Relaxed structures from a DFT study of the gas-phase abstraction SiHCl3 + NH2 → SiCl3 + NH3

They can include metastable forms and fragments. Learned potentials proposed many of the starting structures.

The products' complex (3 Cl, 3 H, 1 N and 1 Si atoms, doublet), relaxed in ωB97X-D3(BJ):
8
pbc="F F F"
Cl -2.435 -1.455 1.546
Si -0.848 -0.48 0.603
H 0.334 0.636 -1.847
Cl -1.331 1.524 0.792
Cl 0.764 -0.853 1.846
N 0.784 0.232 -1.033
H 1.359 0.939 -0.586
H 1.374 -0.542 -1.322
